Relaxed structures from a DFT study of B at the Σ11 (113)[1-10] symmetric tilt grain boundary in bcc Mo

They can include metastable forms and reference structures, such as a clean host or a free molecule. Learned potentials proposed many of the starting structures, and made any amorphous part.

A slab (BMo168), relaxed in r2SCAN with the first 24 atoms held:
169
Lattice="6.6838 7.3892 0 -6.6838 7.3892 0 0 0 38.97" pbc="T T F"
Mo -5.569 8.437 18.043
Mo -1.113 8.437 18.043
Mo 3.343 8.437 18.043
Mo 1.115 3.625 18.766
Mo -1.113 11.015 18.766
Mo 3.343 11.015 18.766
Mo -3.341 6.361 18.899
Mo 1.115 6.361 18.899
Mo 5.571 6.361 18.899
Mo -1.113 4.411 20.211
Mo 3.343 4.411 20.211
Mo -5.569 7.198 20.186
Mo -1.113 7.197 20.186
Mo 3.343 7.198 20.186
Mo 1.115 11.8 20.211
Mo -1.113 1.77 20.384
Mo -3.341 9.159 20.384
Mo 1.115 9.159 20.384
Mo -3.341 6.44 21.475
Mo 1.115 6.44 21.475
Mo 5.571 6.44 21.475
Mo -3.341 3.725 21.682
Mo 1.115 3.724 21.682
Mo -1.113 11.114 21.682
Mo -3.342 7.729 6.513
Mo 1.114 7.729 6.513
Mo 5.57 7.729 6.513
Mo -1.114 2.903 6.933
Mo -3.342 10.292 6.933
Mo 1.114 10.292 6.933
Mo -1.113 5.602 7.366
Mo 3.342 5.602 7.366
Mo 1.115 12.991 7.366
Mo -5.569 8.328 7.699
Mo -1.113 8.328 7.699
Mo 3.343 8.328 7.699
Mo 1.115 3.622 8.157
Mo -1.113 11.011 8.157
Mo 3.343 11.011 8.157
Mo -3.341 6.351 8.604
Mo 1.115 6.351 8.604
Mo 5.571 6.351 8.604
Mo -1.112 1.692 9.157
Mo -3.339 9.082 9.157
Mo 1.117 9.082 9.157
Mo -1.111 4.373 9.605
Mo 3.345 4.373 9.605
Mo 1.117 11.762 9.605
Mo -5.568 7.044 10.102
Mo -1.112 7.044 10.103
Mo 3.344 7.044 10.102
Mo 1.116 2.325 10.552
Mo -1.112 9.715 10.552
Mo 3.344 9.715 10.552
Mo -3.34 5 11.035
Mo 1.116 5 11.035
Mo -1.112 12.389 11.035
Mo -3.341 7.68 11.515
Mo 1.115 7.68 11.515
Mo 5.571 7.68 11.515
Mo -1.112 2.985 12.008
Mo -3.34 10.374 12.008
Mo 1.116 10.374 12.008
Mo -1.113 5.664 12.465
Mo 3.343 5.664 12.465
Mo 1.115 13.054 12.465
Mo -5.568 8.36 12.944
Mo -1.112 8.36 12.944
Mo 3.344 8.36 12.944
Mo 1.115 3.65 13.4
Mo -1.113 11.04 13.4
Mo 3.343 11.04 13.4
Mo -3.34 6.344 13.88
Mo 1.116 6.344 13.88
Mo 5.572 6.344 13.88
Mo -1.112 1.652 14.368
Mo -3.34 9.041 14.369
Mo 1.116 9.041 14.369
Mo -1.113 4.322 14.841
Mo 3.343 4.322 14.841
Mo 1.115 11.711 14.841
Mo -5.568 6.999 15.293
Mo -1.113 6.999 15.293
Mo 3.343 7 15.293
Mo 1.116 2.323 15.811
Mo -1.112 9.713 15.811
Mo 3.344 9.713 15.811
Mo -3.341 4.943 16.243
Mo 1.115 4.943 16.243
Mo -1.113 12.332 16.243
Mo -3.341 7.697 16.695
Mo 1.115 7.697 16.695
Mo 5.571 7.697 16.695
Mo -1.114 2.979 17.334
Mo -3.342 10.368 17.334
Mo 1.114 10.368 17.334
Mo -1.113 5.627 17.642
Mo 3.343 5.627 17.642
Mo 1.115 13.016 17.642
Mo -5.568 8.527 22.313
Mo -1.111 8.527 22.313
Mo 3.344 8.529 22.31
Mo -1.114 5.726 22.773
Mo 3.343 5.727 22.772
Mo 1.115 13.115 22.773
Mo -1.112 3.088 23.094
Mo -3.341 10.476 23.098
Mo 1.115 10.478 23.094
Mo -3.34 7.808 23.676
Mo 1.115 7.813 23.675
Mo 5.572 7.813 23.675
Mo -3.34 5.068 24.162
Mo 1.115 5.068 24.161
Mo -1.112 12.457 24.162
Mo 1.118 2.427 24.591
Mo -1.113 9.816 24.59
Mo 3.344 9.819 24.588
Mo -5.568 7.111 25.099
Mo -1.111 7.111 25.099
Mo 3.344 7.114 25.093
Mo -1.112 4.42 25.578
Mo 3.343 4.421 25.574
Mo 1.114 11.809 25.578
Mo -1.111 1.757 26.015
Mo -3.34 9.142 26.021
Mo 1.116 9.147 26.015
Mo -3.339 6.449 26.496
Mo 1.119 6.452 26.489
Mo 5.57 6.452 26.489
Mo -3.34 3.764 26.978
Mo 1.113 3.761 26.974
Mo -1.108 11.15 26.974
Mo 3.344 8.471 27.446
Mo -5.572 8.46 27.46
Mo -1.106 8.46 27.46
Mo -1.114 5.779 27.949
Mo 3.344 5.765 27.932
Mo 1.118 13.168 27.949
Mo -1.109 3.108 28.426
Mo -3.339 10.483 28.403
Mo 1.115 10.498 28.426
Mo -3.339 7.823 28.878
Mo 1.102 7.826 28.868
Mo 5.588 7.826 28.87
Mo -3.339 5.151 29.363
Mo 1.118 5.151 29.357
Mo -1.113 12.541 29.358
Mo 1.121 2.469 29.824
Mo -1.115 9.858 29.824
Mo 3.345 9.885 29.853
Mo 3.344 7.165 30.246
Mo -5.563 7.135 30.357
Mo -1.116 7.134 30.357
Mo -1.088 4.416 30.832
Mo 3.344 4.415 30.816
Mo 1.091 11.805 30.832
Mo -1.109 1.708 31.272
Mo -3.34 9.088 31.274
Mo 1.113 9.096 31.272
Mo -3.339 6.379 31.61
Mo 1.192 6.42 31.678
Mo 5.496 6.419 31.679
Mo -3.34 3.746 32.035
Mo 1.123 3.689 32.052
Mo -1.119 11.078 32.051
B 3.343 6.099 32.336
Mo 3.343 8.342 32.46
Mo -5.585 8.493 32.464
Mo -1.095 8.491 32.465

A slab (BMo167), relaxed in r2SCAN with the first 24 atoms held:
168
Lattice="6.6838 7.3892 0 -6.6838 7.3892 0 0 0 38.97" pbc="T T F"
Mo -5.569 8.437 18.043
Mo -1.113 8.437 18.043
Mo 3.343 8.437 18.043
Mo 1.115 3.625 18.766
Mo -1.113 11.015 18.766
Mo 3.343 11.015 18.766
Mo -3.341 6.361 18.899
Mo 1.115 6.361 18.899
Mo 5.571 6.361 18.899
Mo -1.113 4.411 20.211
Mo 3.343 4.411 20.211
Mo -5.569 7.198 20.186
Mo -1.113 7.197 20.186
Mo 3.343 7.198 20.186
Mo 1.115 11.8 20.211
Mo -1.113 1.77 20.384
Mo -3.341 9.159 20.384
Mo 1.115 9.159 20.384
Mo -3.341 6.44 21.475
Mo 1.115 6.44 21.475
Mo 5.571 6.44 21.475
Mo -3.341 3.725 21.682
Mo 1.115 3.724 21.682
Mo -1.113 11.114 21.682
Mo -3.342 7.737 6.513
Mo 1.114 7.737 6.513
Mo 5.57 7.737 6.513
Mo -1.115 2.91 6.933
Mo -3.342 10.299 6.933
Mo 1.113 10.299 6.933
Mo -1.114 5.609 7.366
Mo 3.342 5.609 7.366
Mo 1.114 12.998 7.366
Mo -5.569 8.335 7.699
Mo -1.113 8.335 7.699
Mo 3.343 8.335 7.699
Mo 1.115 3.629 8.157
Mo -1.113 11.018 8.157
Mo 3.343 11.018 8.157
Mo -3.341 6.358 8.604
Mo 1.115 6.358 8.604
Mo 5.571 6.358 8.604
Mo -1.112 1.699 9.157
Mo -3.339 9.088 9.157
Mo 1.116 9.088 9.157
Mo -1.111 4.38 9.605
Mo 3.345 4.38 9.605
Mo 1.117 11.769 9.605
Mo -5.568 7.051 10.102
Mo -1.112 7.051 10.102
Mo 3.344 7.051 10.102
Mo 1.116 2.332 10.552
Mo -1.112 9.721 10.552
Mo 3.344 9.721 10.552
Mo -3.34 5.006 11.035
Mo 1.115 5.006 11.035
Mo -1.112 12.395 11.035
Mo -3.341 7.686 11.515
Mo 1.115 7.686 11.515
Mo 5.571 7.686 11.515
Mo -1.113 2.99 12.008
Mo -3.34 10.38 12.008
Mo 1.115 10.38 12.008
Mo -1.113 5.669 12.465
Mo 3.343 5.669 12.464
Mo 1.115 13.058 12.465
Mo -5.568 8.365 12.944
Mo -1.112 8.365 12.944
Mo 3.344 8.365 12.944
Mo 1.115 3.655 13.4
Mo -1.113 11.044 13.401
Mo 3.343 11.044 13.4
Mo -3.34 6.348 13.88
Mo 1.116 6.348 13.88
Mo 5.572 6.348 13.88
Mo -1.112 1.655 14.369
Mo -3.34 9.044 14.369
Mo 1.115 9.044 14.369
Mo -1.113 4.325 14.841
Mo 3.343 4.325 14.841
Mo 1.115 11.715 14.841
Mo -5.569 7.002 15.293
Mo -1.113 7.002 15.293
Mo 3.343 7.002 15.293
Mo 1.116 2.326 15.811
Mo -1.112 9.715 15.811
Mo 3.343 9.715 15.811
Mo -3.342 4.945 16.243
Mo 1.115 4.945 16.243
Mo -1.113 12.334 16.243
Mo -3.341 7.699 16.695
Mo 1.115 7.699 16.695
Mo 5.57 7.699 16.695
Mo -1.114 2.98 17.334
Mo -3.342 10.369 17.334
Mo 1.114 10.369 17.334
Mo -1.113 5.628 17.643
Mo 3.343 5.628 17.642
Mo 1.115 13.017 17.642
Mo -5.568 8.526 22.314
Mo -1.112 8.528 22.311
Mo 3.344 8.527 22.312
Mo -1.114 5.727 22.773
Mo 3.342 5.727 22.772
Mo 1.115 13.118 22.771
Mo -1.113 3.088 23.093
Mo -3.341 10.477 23.093
Mo 1.115 10.477 23.096
Mo -3.341 7.811 23.676
Mo 1.115 7.813 23.675
Mo 5.571 7.811 23.676
Mo -3.341 5.069 24.16
Mo 1.115 5.069 24.156
Mo -1.112 12.458 24.16
Mo 1.116 2.426 24.594
Mo -1.113 9.815 24.592
Mo 3.345 9.815 24.592
Mo -5.568 7.109 25.104
Mo -1.112 7.113 25.099
Mo 3.343 7.112 25.1
Mo -1.114 4.421 25.572
Mo 3.343 4.421 25.572
Mo 1.114 11.806 25.568
Mo -1.114 1.757 26.014
Mo -3.338 9.146 26.014
Mo 1.116 9.144 26.013
Mo -3.342 6.447 26.497
Mo 5.573 6.446 26.497
Mo 1.116 6.453 26.488
Mo -3.343 3.764 26.974
Mo 1.115 3.768 26.97
Mo -1.11 11.153 26.974
Mo -5.569 8.45 27.458
Mo -1.113 8.458 27.462
Mo 3.344 8.458 27.462
Mo -1.115 5.782 27.94
Mo 3.346 5.781 27.941
Mo 1.116 13.169 27.953
Mo -1.122 3.104 28.408
Mo -3.331 10.494 28.409
Mo 1.115 10.499 28.414
Mo -3.342 7.831 28.877
Mo 1.116 7.829 28.869
Mo 5.575 7.831 28.877
Mo -3.337 5.156 29.38
Mo 1.115 5.168 29.357
Mo -1.116 12.545 29.38
Mo 1.116 2.477 29.765
Mo -1.114 9.855 29.815
Mo 3.345 9.854 29.814
Mo -5.569 7.124 30.372
Mo -1.115 7.132 30.375
Mo 3.344 7.131 30.375
Mo -1.104 4.394 30.801
Mo 3.334 4.394 30.802
Mo 1.115 11.77 30.827
Mo -1.076 1.703 31.263
Mo -3.379 9.094 31.262
Mo 1.115 9.123 31.278
Mo -3.334 6.382 31.594
Mo 1.115 6.391 31.59
Mo 5.565 6.38 31.593
B 1.115 1.424 31.864
Mo 1.113 3.632 32.003
Mo -1.124 11.054 32.042
Mo 3.352 11.055 32.04
Mo -1.108 8.526 32.467
Mo 3.337 8.525 32.468

A slab (Mo167), relaxed in r2SCAN with the first 24 atoms held:
167
Lattice="6.6838 7.3892 0 -6.6838 7.3892 0 0 0 38.97" pbc="T T F"
Mo -5.569 8.437 18.043
Mo -1.113 8.437 18.043
Mo 3.343 8.437 18.043
Mo 1.115 3.625 18.766
Mo -1.113 11.015 18.766
Mo 3.343 11.015 18.766
Mo -3.341 6.361 18.899
Mo 1.115 6.361 18.899
Mo 5.571 6.361 18.899
Mo -1.113 4.411 20.211
Mo 3.343 4.411 20.211
Mo -5.569 7.197 20.186
Mo -1.113 7.198 20.186
Mo 3.343 7.197 20.186
Mo 1.115 11.8 20.211
Mo -1.113 1.77 20.385
Mo -3.341 9.159 20.385
Mo 1.115 9.159 20.385
Mo -3.341 6.44 21.475
Mo 1.115 6.44 21.475
Mo 5.571 6.44 21.475
Mo -3.341 3.724 21.682
Mo 1.115 3.724 21.682
Mo -1.113 11.114 21.682
Mo -3.344 7.727 6.513
Mo 1.112 7.727 6.513
Mo 5.568 7.727 6.513
Mo -1.116 2.901 6.933
Mo -3.344 10.29 6.933
Mo 1.112 10.29 6.933
Mo -1.115 5.6 7.366
Mo 3.341 5.6 7.366
Mo 1.113 12.989 7.366
Mo -5.57 8.326 7.699
Mo -1.115 8.326 7.699
Mo 3.341 8.326 7.699
Mo 1.114 3.62 8.157
Mo -1.114 11.009 8.157
Mo 3.342 11.009 8.157
Mo -3.342 6.35 8.604
Mo 1.114 6.35 8.604
Mo 5.57 6.35 8.604
Mo -1.113 1.691 9.157
Mo -3.341 9.08 9.157
Mo 1.115 9.08 9.157
Mo -1.113 4.372 9.605
Mo 3.343 4.372 9.605
Mo 1.115 11.761 9.605
Mo -5.569 7.043 10.102
Mo -1.113 7.043 10.103
Mo 3.343 7.043 10.103
Mo 1.115 2.324 10.552
Mo -1.113 9.713 10.552
Mo 3.343 9.713 10.552
Mo -3.342 4.998 11.035
Mo 1.114 4.998 11.035
Mo -1.114 12.388 11.035
Mo -3.342 7.679 11.515
Mo 1.114 7.679 11.515
Mo 5.57 7.679 11.515
Mo -1.114 2.984 12.008
Mo -3.341 10.373 12.008
Mo 1.114 10.373 12.008
Mo -1.114 5.663 12.465
Mo 3.342 5.663 12.465
Mo 1.114 13.052 12.465
Mo -5.569 8.359 12.944
Mo -1.113 8.359 12.944
Mo 3.343 8.359 12.944
Mo 1.114 3.649 13.4
Mo -1.114 11.039 13.4
Mo 3.342 11.039 13.4
Mo -3.341 6.343 13.88
Mo 1.115 6.343 13.88
Mo 5.571 6.343 13.88
Mo -1.113 1.651 14.368
Mo -3.341 9.04 14.368
Mo 1.115 9.04 14.368
Mo -1.114 4.321 14.841
Mo 3.342 4.321 14.841
Mo 1.114 11.71 14.841
Mo -5.569 6.999 15.293
Mo -1.113 6.999 15.293
Mo 3.343 6.999 15.293
Mo 1.115 2.323 15.811
Mo -1.113 9.712 15.811
Mo 3.343 9.712 15.811
Mo -3.342 4.942 16.244
Mo 1.114 4.942 16.243
Mo -1.114 12.331 16.244
Mo -3.342 7.696 16.695
Mo 1.114 7.696 16.694
Mo 5.57 7.696 16.695
Mo -1.114 2.978 17.334
Mo -3.342 10.367 17.334
Mo 1.114 10.367 17.334
Mo -1.113 5.626 17.642
Mo 3.343 5.626 17.642
Mo 1.115 13.016 17.642
Mo -5.568 8.525 22.317
Mo -1.113 8.529 22.311
Mo 3.345 8.529 22.311
Mo -1.114 5.727 22.77
Mo 3.342 5.727 22.77
Mo 1.115 13.119 22.767
Mo -1.112 3.086 23.094
Mo -3.342 10.476 23.094
Mo 1.116 10.478 23.097
Mo -3.341 7.811 23.675
Mo 1.115 7.813 23.671
Mo 5.572 7.811 23.675
Mo -3.34 5.067 24.163
Mo 1.115 5.066 24.16
Mo -1.113 12.456 24.163
Mo 1.116 2.424 24.597
Mo -1.114 9.815 24.591
Mo 3.346 9.814 24.591
Mo -5.568 7.106 25.107
Mo -1.112 7.111 25.096
Mo 3.344 7.111 25.096
Mo -1.113 4.422 25.57
Mo 3.343 4.422 25.57
Mo 1.115 11.811 25.559
Mo -1.115 1.757 26.015
Mo -3.336 9.145 26.015
Mo 1.116 9.143 26.009
Mo -3.346 6.451 26.496
Mo 1.116 6.453 26.482
Mo 5.578 6.451 26.496
Mo -3.347 3.763 26.977
Mo 1.116 3.757 26.98
Mo -1.104 11.151 26.977
Mo -5.569 8.465 27.47
Mo -1.115 8.459 27.454
Mo 3.347 8.459 27.454
Mo -1.112 5.78 27.938
Mo 3.345 5.78 27.938
Mo 1.116 13.178 27.968
Mo -1.104 3.105 28.403
Mo -3.348 10.494 28.403
Mo 1.117 10.5 28.402
Mo -3.336 7.828 28.876
Mo 1.116 7.825 28.865
Mo 5.57 7.828 28.875
Mo 1.116 5.146 29.325
Mo -3.333 5.153 29.371
Mo -1.118 12.542 29.371
Mo -1.121 9.852 29.817
Mo 3.353 9.852 29.817
Mo 1.116 2.434 29.886
Mo -5.568 7.114 30.36
Mo -1.096 7.113 30.352
Mo 3.326 7.113 30.352
Mo -1.102 4.405 30.802
Mo 3.333 4.405 30.802
Mo 1.115 11.775 30.822
Mo -1.165 1.683 31.197
Mo -3.288 9.073 31.196
Mo 1.116 9.129 31.264
Mo 1.114 6.343 31.606
Mo -3.341 6.414 31.586
Mo 5.573 6.413 31.585
Mo 1.115 3.809 32.002
Mo -1.114 11.064 32.035
Mo 3.342 11.064 32.034
Mo -1.098 8.522 32.45
Mo 3.329 8.522 32.45

A slab (BMo167), relaxed in r2SCAN with the first 24 atoms held:
168
Lattice="6.6838 7.3892 0 -6.6838 7.3892 0 0 0 38.97" pbc="T T F"
Mo -5.569 8.437 18.043
Mo -1.113 8.437 18.043
Mo 3.343 8.437 18.043
Mo 1.115 3.625 18.766
Mo -1.113 11.015 18.766
Mo 3.343 11.015 18.766
Mo -3.341 6.361 18.899
Mo 1.115 6.361 18.899
Mo 5.571 6.361 18.899
Mo -1.113 4.411 20.211
Mo 3.343 4.411 20.211
Mo -5.569 7.198 20.186
Mo -1.113 7.197 20.186
Mo 3.343 7.198 20.186
Mo 1.115 11.8 20.211
Mo -1.113 1.77 20.384
Mo -3.341 9.159 20.384
Mo 1.115 9.159 20.384
Mo -3.341 6.44 21.475
Mo 1.115 6.44 21.475
Mo 5.571 6.44 21.475
Mo -3.341 3.725 21.682
Mo 1.115 3.724 21.682
Mo -1.113 11.114 21.682
Mo 1.163 7.711 6.493
Mo 5.523 7.708 6.493
Mo -3.342 8.807 6.746
Mo -1.128 2.891 6.941
Mo 1.127 10.279 6.938
Mo -1.104 5.597 7.355
Mo 3.342 5.618 7.378
Mo 1.106 12.983 7.357
B -3.341 10.833 7.513
Mo 3.343 8.34 7.705
Mo -5.655 8.243 7.763
Mo -1.026 8.243 7.763
Mo 1.15 3.586 8.134
Mo -1.146 10.974 8.134
Mo 3.344 11.015 8.147
Mo -3.339 6.343 8.555
Mo 1.152 6.321 8.598
Mo 5.535 6.321 8.597
Mo -1.123 1.686 9.159
Mo -3.339 9.089 9.152
Mo 1.128 9.076 9.159
Mo -1.101 4.369 9.59
Mo 1.106 11.758 9.588
Mo 3.343 4.371 9.67
Mo -5.564 7.042 10.096
Mo -1.116 7.04 10.096
Mo 3.344 7.05 10.115
Mo 1.096 2.329 10.558
Mo -1.092 9.719 10.558
Mo 3.344 9.725 10.561
Mo -3.34 5.008 11.001
Mo 1.107 5 11.038
Mo -1.104 12.389 11.038
Mo -3.341 7.682 11.509
Mo 1.112 7.674 11.518
Mo 5.574 7.673 11.518
Mo -1.119 2.984 12.002
Mo -3.341 10.371 12.009
Mo 1.122 10.373 12.002
Mo -1.12 5.659 12.458
Mo 3.343 5.664 12.476
Mo 1.122 13.048 12.458
Mo -5.571 8.356 12.943
Mo -1.109 8.356 12.942
Mo 3.344 8.357 12.95
Mo 1.113 3.649 13.403
Mo -1.111 11.039 13.402
Mo 3.343 11.038 13.412
Mo -3.34 6.336 13.876
Mo 1.116 6.342 13.882
Mo 5.571 6.341 13.882
Mo -1.111 1.65 14.369
Mo -3.34 9.038 14.363
Mo 1.114 9.039 14.369
Mo -1.112 4.319 14.836
Mo 3.342 4.32 14.844
Mo 1.115 11.709 14.836
Mo -5.568 6.997 15.291
Mo -1.113 6.998 15.292
Mo 3.343 7 15.297
Mo 1.115 2.323 15.811
Mo -1.113 9.713 15.81
Mo 3.343 9.715 15.808
Mo -3.341 4.946 16.244
Mo 1.115 4.943 16.245
Mo -1.114 12.332 16.244
Mo -3.341 7.697 16.693
Mo 1.115 7.698 16.695
Mo 5.571 7.698 16.695
Mo -1.115 2.979 17.335
Mo -3.341 10.367 17.333
Mo 1.115 10.368 17.336
Mo -1.113 5.626 17.639
Mo 3.343 5.627 17.643
Mo 1.115 13.016 17.639
Mo -5.568 8.526 22.313
Mo -1.113 8.526 22.312
Mo 3.344 8.527 22.313
Mo -1.114 5.726 22.773
Mo 3.342 5.727 22.774
Mo 1.114 13.116 22.773
Mo -1.113 3.087 23.093
Mo -3.341 10.476 23.093
Mo 1.115 10.476 23.093
Mo -3.341 7.811 23.676
Mo 1.115 7.812 23.676
Mo 5.571 7.812 23.676
Mo -3.341 5.069 24.159
Mo 1.115 5.069 24.159
Mo -1.113 12.458 24.159
Mo 1.116 2.426 24.593
Mo -1.112 9.816 24.593
Mo 3.344 9.816 24.593
Mo -5.568 7.112 25.101
Mo -1.112 7.112 25.1
Mo 3.343 7.112 25.101
Mo -1.113 4.419 25.574
Mo 3.342 4.419 25.574
Mo 1.114 11.809 25.574
Mo -1.112 1.757 26.015
Mo -3.34 9.146 26.015
Mo 1.116 9.146 26.015
Mo -3.34 6.449 26.493
Mo 1.116 6.449 26.492
Mo 5.571 6.449 26.493
Mo -3.34 3.765 26.973
Mo 1.116 3.765 26.973
Mo -1.112 11.154 26.973
Mo -5.568 8.458 27.46
Mo -1.112 8.458 27.46
Mo 3.344 8.458 27.46
Mo -1.112 5.779 27.945
Mo 3.344 5.779 27.945
Mo 1.116 13.168 27.945
Mo -1.112 3.104 28.415
Mo -3.34 10.493 28.414
Mo 1.116 10.493 28.415
Mo -3.34 7.827 28.869
Mo 1.116 7.827 28.869
Mo 5.572 7.827 28.869
Mo -3.34 5.154 29.365
Mo 1.116 5.154 29.365
Mo -1.112 12.544 29.365
Mo 1.116 2.472 29.816
Mo -1.112 9.862 29.816
Mo 3.344 9.862 29.816
Mo -5.569 7.13 30.364
Mo -1.113 7.13 30.364
Mo 3.343 7.13 30.364
Mo -1.113 4.403 30.817
Mo 3.342 4.403 30.817
Mo 1.114 11.792 30.817
Mo -1.113 1.717 31.27
Mo -3.341 9.107 31.27
Mo 1.115 9.107 31.27
Mo -3.341 6.387 31.606
Mo 1.115 6.387 31.606
Mo 5.571 6.387 31.606
Mo 1.114 3.685 32.036
Mo -1.114 11.075 32.036
Mo 3.342 11.075 32.036
Mo -5.57 8.51 32.46
Mo -1.114 8.51 32.459
Mo 3.342 8.51 32.459

A slab (Mo167), relaxed in r2SCAN with the first 24 atoms held:
167
Lattice="6.6838 7.3892 0 -6.6838 7.3892 0 0 0 38.97" pbc="T T F"
Mo -5.569 8.437 18.043
Mo -1.113 8.437 18.043
Mo 3.343 8.437 18.043
Mo 1.115 3.625 18.766
Mo -1.113 11.015 18.766
Mo 3.343 11.015 18.766
Mo -3.341 6.361 18.899
Mo 1.115 6.361 18.899
Mo 5.571 6.361 18.899
Mo -1.113 4.411 20.211
Mo 3.343 4.411 20.211
Mo -5.569 7.197 20.186
Mo -1.113 7.198 20.186
Mo 3.343 7.197 20.186
Mo 1.115 11.8 20.211
Mo -1.113 1.77 20.385
Mo -3.341 9.159 20.385
Mo 1.115 9.159 20.385
Mo -3.341 6.44 21.475
Mo 1.115 6.44 21.475
Mo 5.571 6.44 21.475
Mo -3.341 3.724 21.682
Mo 1.115 3.724 21.682
Mo -1.113 11.114 21.682
Mo 1.051 7.715 6.518
Mo 5.632 7.714 6.518
Mo -3.342 7.37 6.587
Mo -1.099 2.928 6.96
Mo 1.1 10.315 6.96
Mo -1.126 5.665 7.321
Mo 1.123 13.051 7.323
Mo 3.342 5.761 7.401
Mo -5.538 8.301 7.744
Mo -1.145 8.301 7.742
Mo 3.343 8.308 7.674
Mo 1.068 3.634 8.226
Mo -1.066 11.023 8.227
Mo 3.344 11.016 8.161
Mo 1.129 6.362 8.611
Mo 5.555 6.361 8.61
Mo -3.341 6.299 8.704
Mo -3.34 9.088 9.076
Mo -1.118 1.683 9.152
Mo 1.122 9.073 9.151
Mo 3.342 4.342 9.564
Mo -1.087 4.358 9.613
Mo 1.092 11.748 9.612
Mo -5.576 7.041 10.097
Mo -1.105 7.041 10.097
Mo 3.343 7.055 10.122
Mo 1.128 2.329 10.54
Mo -1.125 9.719 10.54
Mo 3.343 9.72 10.546
Mo 1.123 5.007 11.048
Mo -1.121 12.397 11.048
Mo -3.341 4.991 11.069
Mo -3.341 7.695 11.502
Mo 1.115 7.687 11.521
Mo 5.571 7.686 11.521
Mo -1.103 2.98 12.002
Mo -3.34 10.38 11.987
Mo 1.106 10.369 12.002
Mo -1.121 5.664 12.466
Mo 3.343 5.661 12.454
Mo 1.122 13.054 12.466
Mo -5.561 8.362 12.938
Mo -1.12 8.363 12.938
Mo 3.344 8.366 12.954
Mo 1.114 3.654 13.4
Mo -1.112 11.043 13.4
Mo 3.343 11.039 13.4
Mo -3.34 6.346 13.901
Mo 1.116 6.347 13.884
Mo 5.571 6.347 13.885
Mo -1.11 1.654 14.372
Mo -3.341 9.039 14.358
Mo 1.113 9.043 14.372
Mo -1.109 4.321 14.838
Mo 3.343 4.321 14.837
Mo 1.111 11.71 14.838
Mo -5.568 7 15.292
Mo -1.114 7 15.292
Mo 3.343 6.998 15.291
Mo 1.116 2.324 15.811
Mo -1.113 9.713 15.811
Mo 3.344 9.714 15.815
Mo -3.341 4.945 16.241
Mo 1.115 4.945 16.244
Mo -1.114 12.333 16.244
Mo -3.341 7.704 16.703
Mo 1.115 7.699 16.695
Mo 5.57 7.699 16.696
Mo -1.113 2.98 17.335
Mo -3.342 10.369 17.329
Mo 1.113 10.369 17.335
Mo -1.113 5.626 17.641
Mo 3.343 5.626 17.643
Mo 1.115 13.015 17.641
Mo -5.568 8.527 22.312
Mo -1.112 8.527 22.312
Mo 3.344 8.527 22.312
Mo -1.114 5.727 22.774
Mo 3.342 5.727 22.774
Mo 1.114 13.116 22.774
Mo -1.113 3.087 23.093
Mo -3.341 10.477 23.094
Mo 1.115 10.477 23.093
Mo -3.341 7.812 23.676
Mo 1.115 7.812 23.676
Mo 5.571 7.811 23.676
Mo -3.341 5.069 24.159
Mo 1.115 5.069 24.159
Mo -1.113 12.458 24.159
Mo 1.116 2.427 24.593
Mo -1.112 9.816 24.593
Mo 3.344 9.816 24.593
Mo -5.568 7.113 25.101
Mo -1.113 7.113 25.1
Mo 3.343 7.113 25.101
Mo -1.114 4.42 25.574
Mo 3.342 4.42 25.574
Mo 1.114 11.809 25.574
Mo -1.112 1.758 26.015
Mo -3.34 9.147 26.015
Mo 1.116 9.147 26.015
Mo -3.341 6.45 26.493
Mo 1.115 6.45 26.493
Mo 5.571 6.449 26.493
Mo -3.34 3.765 26.973
Mo 1.116 3.766 26.973
Mo -1.112 11.155 26.973
Mo -5.568 8.458 27.46
Mo -1.112 8.459 27.46
Mo 3.343 8.459 27.46
Mo -1.112 5.78 27.945
Mo 3.344 5.779 27.945
Mo 1.116 13.169 27.945
Mo -1.112 3.105 28.415
Mo -3.34 10.494 28.414
Mo 1.116 10.494 28.415
Mo -3.34 7.828 28.869
Mo 1.116 7.828 28.869
Mo 5.572 7.828 28.869
Mo -3.34 5.155 29.365
Mo 1.116 5.155 29.365
Mo -1.112 12.544 29.365
Mo 1.116 2.473 29.816
Mo -1.112 9.862 29.816
Mo 3.344 9.862 29.816
Mo -5.569 7.131 30.364
Mo -1.113 7.131 30.364
Mo 3.342 7.131 30.364
Mo -1.113 4.403 30.817
Mo 3.342 4.403 30.817
Mo 1.114 11.793 30.817
Mo -1.113 1.718 31.269
Mo -3.341 9.107 31.27
Mo 1.115 9.107 31.27
Mo -3.341 6.388 31.605
Mo 1.115 6.388 31.605
Mo 5.571 6.388 31.605
Mo 1.114 3.686 32.036
Mo -1.114 11.075 32.036
Mo 3.342 11.075 32.036
Mo -5.57 8.512 32.459
Mo -1.114 8.512 32.459
Mo 3.342 8.512 32.459
